Relaxed point defects in LiKCdTe2 (Cmc21)

Each is one defect in a periodic cell, named by the atoms that it adds and removes. Nearby atoms may have rearranged, and its site needn't be the most stable one. Unless it was free, the lattice is the bulk crystal's, which may come from another functional.

One interstitial H atom (Cd8HK8Li8Te16, net moment 1 μB), relaxed in r2SCAN+rVV10 with the lattice free:
41
Lattice="-4.5414 0.0389 -7.1119 -4.5418 0.0379 7.1093 -0.174 19.0408 -0.0008" pbc="T T T"
Cd -4.541 7.881 -5.823
Te -4.869 10.626 -5.059
K -4.592 3.743 -4.951
Te -4.662 15.985 -4.746
Li -4.746 18.504 -3.482
Li -6.686 8.864 -3.405
Cd -6.805 1.738 -2.258
Cd -2.263 1.816 -2.279
Cd -4.729 11.252 -2.271
Te -4.409 8.506 -1.505
Te -2.427 18.116 -1.511
Te -4.546 3.18 -1.37
K -2.205 5.832 -1.392
K -6.747 5.88 -1.385
Te -2.435 12.647 -1.396
Te -6.977 12.72 -1.387
Te -6.966 18.044 -1.408
K -4.68 15.381 -1.27
Li -4.532 0.643 0.031
Li -0.037 0.61 0.036
Li -7.127 10.319 0.157
Li -2.586 10.275 0.164
H -2.451 15.546 0.253
Cd -2.457 17.156 1.24
Cd -4.553 7.875 1.283
Cd -6.993 17.441 1.374
Te -2.293 0.921 2.085
Te -6.842 1.164 2.073
Te -4.848 10.622 2.05
K -2.512 13.331 2.146
K -4.522 3.739 2.159
Te -2.286 6.423 2.162
Te -6.829 6.452 2.17
K -7.057 13.284 2.186
Te -4.815 15.98 2.363
Li -6.678 8.863 3.715
Li -4.648 18.472 3.659
Cd -4.705 11.253 4.836
Te -4.403 8.508 5.609
Te -4.497 3.18 5.738
K -4.74 15.38 5.85
